Relaxed structures from a DFT study of a free-standing 1.17 nm thick (001) film of MoSi2 (I4/mmm); 9 atomic layers, both faces Si-terminated and cut 1.29 Å above the next Mo layer

They can include metastable forms, forms that only their symmetry keeps from distorting, and reference structures, such as a clean host or a free molecule. Many lattices were held, and may come from another functional.

A film (3 Mo and 6 Si atoms), relaxed in PBEsol:
9
Lattice="3.2033 0 0 0 3.2033 0 0 0 25.4" pbc="T T F"
Si 0 0 7.61
Mo 1.602 1.602 8.819
Si 0 0 10.101
Si 1.602 1.602 11.397
Mo 0 0 12.7
Si 1.602 1.602 14.003
Si 0 0 15.299
Mo 1.602 1.602 16.581
Si 0 0 17.79

A film (3 Mo and 6 Si atoms), relaxed in r2SCAN:
9
Lattice="3.2033 0 0 0 3.2033 0 0 0 25.4" pbc="T T F"
Si 0 0 7.61
Mo 1.602 1.602 8.818
Si 0 0 10.101
Si 1.602 1.602 11.4
Mo 0 0 12.7
Si 1.602 1.602 14
Si 0 0 15.299
Mo 1.602 1.602 16.582
Si 0 0 17.79
